Relaxed surfaces of CaZr3C2N2 (R-3m)

Miller indices refer to the conventional cell with roughly a = 3.3 Å, c = 32.9 Å. A slab's termination, or an adsorbate's site, needn't be the most stable one. Unless it was free, the lattice is the bulk crystal's, which may come from another functional.

A (01-18) slab with NH2 added as an adsorbate (C16Ca8H2N17Zr24), relaxed in r2SCAN with the first 32 atoms held:
67
Lattice="6.6389 0 0 0 13.4585 0 0 0 22.3438" pbc="T T F"
Ca 1.66 5.275 6.276
Ca 4.979 5.275 6.276
C 0 0.18 6.441
C 3.319 0.18 6.441
N 0 3.365 6.36
N 3.319 3.365 6.36
Zr 1.66 1.93 6.495
Zr 4.979 1.93 6.495
N 0 7.15 6.53
N 3.319 7.15 6.53
Zr 1.66 8.696 6.516
Zr 4.979 8.696 6.516
C 0 10.331 6.457
C 3.319 10.331 6.457
Zr 1.66 12.033 6.47
Zr 4.979 12.033 6.47
N 1.66 1.805 8.61
N 4.979 1.805 8.61
Zr 0 0.247 8.748
Zr 3.319 0.247 8.748
Ca 0 3.656 8.743
Ca 3.319 3.656 8.743
Zr 0 6.983 8.719
Zr 3.319 6.983 8.719
C 1.66 8.699 8.731
C 4.979 8.699 8.731
C 1.66 12.049 8.727
C 4.979 12.049 8.727
N 1.66 5.487 8.841
N 4.979 5.487 8.841
Zr 0 10.382 8.766
Zr 3.319 10.382 8.766
N 0 0.131 10.973
N 3.319 0.157 10.98
Ca 1.649 1.955 11.128
Ca 4.989 1.955 11.128
Zr 1.661 5.384 11.103
Zr 4.977 5.384 11.104
C 0 7.043 11.128
C 3.319 7.04 11.124
Zr 1.647 8.729 11.096
Zr 4.992 8.729 11.096
C 0 10.397 11.091
C 3.319 10.371 11.093
Zr 1.638 12.103 11.128
Zr 5 12.103 11.128
N 0 3.822 11.249
N 3.319 3.828 11.248
N 1.749 11.941 13.246
N 4.888 11.942 13.246
Zr 3.319 10.436 13.315
Zr 0 3.674 13.368
Zr 3.319 3.7 13.368
C 1.661 5.467 13.415
C 4.977 5.467 13.415
Zr 0 7.061 13.392
Zr 3.319 7.077 13.385
C 1.646 8.761 13.405
C 4.993 8.761 13.406
Ca 3.318 0.352 13.548
N 1.665 2.286 13.513
N 4.972 2.286 13.512
Zr 0 10.441 13.525
Ca 6.637 0.214 13.834
N 0.004 11.711 15.415
H 0.817 11.595 16.015
H 5.835 11.588 16.021

A (01-18) slab with NH2 added as an adsorbate (C16Ca8H2N17Zr24), relaxed in r2SCAN with the first 32 atoms held:
67
Lattice="6.6389 0 0 0 13.4585 0 0 0 22.3438" pbc="T T F"
Ca 1.66 5.275 6.276
Ca 4.979 5.275 6.276
C 0 0.18 6.441
C 3.319 0.18 6.441
N 0 3.365 6.36
N 3.319 3.365 6.36
Zr 1.66 1.93 6.495
Zr 4.979 1.93 6.495
N 0 7.15 6.53
N 3.319 7.15 6.53
Zr 1.66 8.696 6.516
Zr 4.979 8.696 6.516
C 0 10.331 6.457
C 3.319 10.331 6.457
Zr 1.66 12.033 6.47
Zr 4.979 12.033 6.47
N 1.66 1.805 8.61
N 4.979 1.805 8.61
Zr 0 0.247 8.748
Zr 3.319 0.247 8.748
Ca 0 3.656 8.743
Ca 3.319 3.656 8.743
Zr 0 6.983 8.719
Zr 3.319 6.983 8.719
C 1.66 8.699 8.731
C 4.979 8.699 8.731
C 1.66 12.049 8.727
C 4.979 12.049 8.727
N 1.66 5.487 8.841
N 4.979 5.487 8.841
Zr 0 10.382 8.766
Zr 3.319 10.382 8.766
N 0.001 0.132 10.972
N 3.318 0.132 10.972
Ca 4.979 1.959 11.133
Zr 1.66 5.375 11.094
Zr 4.979 5.377 11.091
C 3.322 7.04 11.111
C 6.636 7.04 11.111
Zr 1.66 8.713 11.076
Zr 4.979 8.706 11.073
C 0.005 10.382 11.107
C 3.314 10.382 11.107
Zr 4.979 12.124 11.14
Ca 1.66 1.944 11.165
N 0.005 3.831 11.235
N 3.314 3.831 11.235
Zr 1.66 12.137 11.157
Zr 3.322 10.404 13.328
Zr 6.636 10.404 13.328
N 4.979 11.845 13.264
N 1.66 11.891 13.337
N 4.979 2.361 13.45
Zr 3.321 3.706 13.362
Zr 6.637 3.706 13.362
C 1.66 5.484 13.399
C 4.979 5.481 13.407
Zr 0 7.063 13.375
Zr 3.32 7.063 13.375
C 1.66 8.737 13.374
C 4.979 8.741 13.377
N 1.66 2.324 13.542
Ca 3.396 0.36 13.889
Ca 6.563 0.36 13.889
N 4.979 0.206 15.652
H 4.979 12.81 16.204
H 4.979 0.956 16.34

A (01-18) slab with NH2 added as an adsorbate (C16Ca8H2N17Zr24), relaxed in r2SCAN with the first 32 atoms held:
67
Lattice="6.6389 0 0 0 13.4585 0 0 0 22.3438" pbc="T T F"
Ca 1.66 5.275 6.276
Ca 4.979 5.275 6.276
C 0 0.18 6.441
C 3.319 0.18 6.441
N 0 3.365 6.36
N 3.319 3.365 6.36
Zr 1.66 1.93 6.495
Zr 4.979 1.93 6.495
N 0 7.15 6.53
N 3.319 7.15 6.53
Zr 1.66 8.696 6.516
Zr 4.979 8.696 6.516
C 0 10.331 6.457
C 3.319 10.331 6.457
Zr 1.66 12.033 6.47
Zr 4.979 12.033 6.47
N 1.66 1.805 8.61
N 4.979 1.805 8.61
Zr 0 0.247 8.748
Zr 3.319 0.247 8.748
Ca 0 3.656 8.743
Ca 3.319 3.656 8.743
Zr 0 6.983 8.719
Zr 3.319 6.983 8.719
C 1.66 8.699 8.731
C 4.979 8.699 8.731
C 1.66 12.049 8.727
C 4.979 12.049 8.727
N 1.66 5.487 8.841
N 4.979 5.487 8.841
Zr 0 10.382 8.766
Zr 3.319 10.382 8.766
N 0 0.135 11.006
N 3.319 0.144 10.989
Ca 1.662 1.967 11.105
Ca 4.977 1.967 11.105
Zr 1.663 5.391 11.093
Zr 4.976 5.391 11.093
C 0 7.047 11.124
C 3.319 7.037 11.113
Zr 1.641 8.738 11.103
Zr 4.998 8.738 11.103
C 0 10.389 11.056
C 3.319 10.385 11.129
Zr 1.64 12.088 11.147
Zr 4.999 12.088 11.147
N 0 3.827 11.233
N 3.319 3.827 11.239
Zr 0 3.698 13.349
N 1.689 11.954 13.301
N 4.95 11.954 13.301
Zr 3.319 3.699 13.354
C 1.658 5.449 13.408
C 4.981 5.449 13.408
Zr 0 7.054 13.383
Zr 3.319 7.074 13.376
C 1.67 8.729 13.395
C 4.969 8.729 13.395
Zr 3.319 10.418 13.363
N 1.658 2.273 13.486
N 4.981 2.273 13.486
Ca 3.319 0.343 13.567
Ca 0 0.353 13.595
Zr 0 10.414 13.624
N 0 10.61 15.732
H 0 9.798 16.338
H 0 11.418 16.341
